Relaxed surfaces of Cs2NdScS4 (P2/c)

Miller indices refer to the conventional cell with roughly a = 8.4 Å, b = 8.0 Å, c = 7.0 Å, beta = 106.1°. A slab's termination, or an adsorbate's site, needn't be the most stable one. Unless it was free, the lattice is the bulk crystal's, which may come from another functional.

A (10-1) slab (8 Cs, 4 Nd, 16 S and 4 Sc atoms), relaxed in r2SCAN+rVV10:
32
Lattice="8.0883 0 0 0 9.2454 0 0 0 26.1764" pbc="T T F"
Cs 3.044 3.664 8.071
S 4.882 6.598 8.243
Cs 7.061 3.628 8.286
S 1.149 6.559 8.406
S 1.145 0.869 8.726
Nd 7.043 8.262 8.731
Sc 3.042 8.24 8.899
S 4.917 0.916 8.964
S 3.14 8.261 11.376
S 6.956 8.301 11.437
Cs 5.027 5.452 11.508
Nd 1.052 0.921 11.57
Sc 5.017 0.912 11.575
Cs 1.032 5.449 11.561
S 6.952 2.693 11.732
S 3.152 2.715 11.935
S 4.936 0.767 14.241
S 1.136 0.788 14.444
Sc 3.071 2.569 14.601
Nd 7.036 2.56 14.606
Cs 7.056 7.278 14.615
S 1.133 4.425 14.74
Cs 3.061 7.274 14.668
S 4.949 4.465 14.801
S 3.172 2.565 17.213
Sc 5.047 4.487 17.278
S 6.943 2.612 17.45
Nd 1.046 4.465 17.446
S 6.939 6.168 17.77
S 3.206 6.129 17.933
Cs 1.028 9.099 17.89
Cs 5.044 9.062 18.106

A (121) slab (16 Cs, 8 Nd, 32 S and 8 Sc atoms), relaxed in r2SCAN+rVV10:
64
Lattice="12.2841 0 0 -1.7181 12.1668 0 0 0 26.2294" pbc="T T F"
Cs 3.375 1.041 8.123
S 2.503 9.829 8.23
Cs -1.009 10.18 8.2
S 7.095 0.782 8.341
Cs 6.098 4.055 8.261
S -0.216 6.531 8.338
Cs 8.691 7.099 8.293
S 9.63 3.595 8.456
Nd 2.493 7.086 8.728
S -0.091 1.391 8.768
S 2.511 4.237 8.792
Nd 5.229 10.199 8.794
Sc 9.548 1.08 8.946
Sc -0.182 4.047 8.903
S 5.339 7.336 8.96
S 8.02 10.572 8.96
S 9.476 0.94 11.428
S -0.143 4.126 11.394
S 2.653 7.191 11.431
Cs -0.925 7.434 11.544
S 5.264 10.081 11.485
Cs 1.74 10.47 11.547
Nd 0.013 1.293 11.584
Cs 6.12 1.374 11.565
Nd 2.708 4.345 11.635
Cs 8.741 4.421 11.577
Sc 5.318 7.398 11.598
Sc 7.919 10.437 11.574
S 7.906 7.812 11.73
S 10.526 10.662 11.768
S 5.444 4.802 11.943
S 2.78 1.566 11.994
S 7.786 10.601 14.235
S 5.122 7.365 14.286
S 0.04 1.505 14.462
S 2.66 4.355 14.5
Sc 5.248 4.768 14.631
Nd 7.858 7.822 14.594
Nd 10.553 10.874 14.645
Sc 2.647 1.729 14.656
Cs 8.826 1.696 14.683
S 5.302 2.086 14.745
Cs 11.491 4.732 14.686
Cs 1.825 7.746 14.653
Cs 4.446 10.793 14.665
S 7.913 4.976 14.798
S 10.709 8.041 14.835
S 1.09 11.227 14.801
S 2.546 1.595 17.269
S 5.227 4.831 17.269
Sc 10.748 8.12 17.326
Sc 1.018 11.087 17.284
Nd 5.337 1.968 17.436
S 8.055 7.93 17.438
Nd 8.073 5.081 17.501
S 10.657 10.776 17.461
S 0.935 8.571 17.773
Cs 1.875 5.068 17.936
S 10.782 5.635 17.892
S 3.471 11.385 17.888
Cs 11.575 1.987 18.029
S 8.063 2.338 17.999
Cs 4.468 8.111 17.969
Cs 7.191 11.126 18.107

A (010) slab (8 Cs, 4 Nd, 16 S and 4 Sc atoms), relaxed in r2SCAN+rVV10:
32
Lattice="6.9687 0 0 2.35 8.0091 0 0 0 30.7801" pbc="T T F"
Cs 6.402 4.005 7.696
S 3.678 1.321 8.155
S 2.156 6.688 8.155
Sc 1.742 0 8.813
Nd 5.227 0 10.118
Cs 2.917 4.005 10.156
S 0.595 1.583 10.321
S 5.24 6.426 10.321
S 4.167 1.451 12.426
Cs 6.402 4.005 12.431
S 8.636 6.558 12.426
Nd 1.742 0 12.527
Sc 5.227 0 14.337
Cs 2.917 4.005 14.325
S 0.49 1.425 14.539
S 5.345 6.584 14.539
S 3.974 1.425 16.241
S 8.829 6.584 16.241
Sc 1.742 0 16.443
Cs 6.402 4.005 16.455
Nd 5.227 0 18.253
Cs 2.917 4.005 18.349
S 0.683 1.451 18.354
S 5.152 6.558 18.354
S 4.079 1.583 20.459
S 8.724 6.426 20.459
Cs 6.402 4.005 20.625
Nd 1.742 0 20.663
Sc 5.227 0 21.967
S 7.162 1.321 22.625
S 5.641 6.688 22.625
Cs 2.917 4.005 23.085

A (011) slab (8 Cs, 4 Nd, 16 S and 4 Sc atoms), relaxed in r2SCAN+rVV10:
32
Lattice="8.3467 0 0 -1.962 10.4945 0 0 0 25.5998" pbc="T T F"
Cs 3.777 8.039 7.832
S 1.416 4.921 8.049
S 7.84 0.659 8.276
Sc 0.266 2.902 8.853
Cs 4.549 1.477 9.007
S 0.833 8.971 9.437
Nd -0.221 6.453 9.721
S 6.722 3.965 9.937
Cs 3.651 5.024 10.743
Nd -1.419 10.196 10.724
S 1.506 2.394 10.911
S 5.827 7.607 10.917
S 0.581 5.847 12.223
Cs 2.736 8.714 12.196
S 6.778 1.009 12.253
Sc -0.552 3.362 12.279
Sc 6.936 7.133 13.321
S -0.393 9.486 13.346
Cs 3.649 1.781 13.404
S 5.804 4.647 13.377
S 0.557 2.888 14.683
S 4.879 8.1 14.689
Nd 7.804 0.298 14.875
Cs 2.734 5.471 14.857
S -0.337 6.53 15.663
Nd 6.606 4.041 15.879
S 5.552 1.523 16.163
Cs 1.836 9.017 16.593
Sc 6.119 7.592 16.747
S -1.455 9.835 17.324
S 4.968 5.573 17.551
Cs 2.608 2.456 17.768
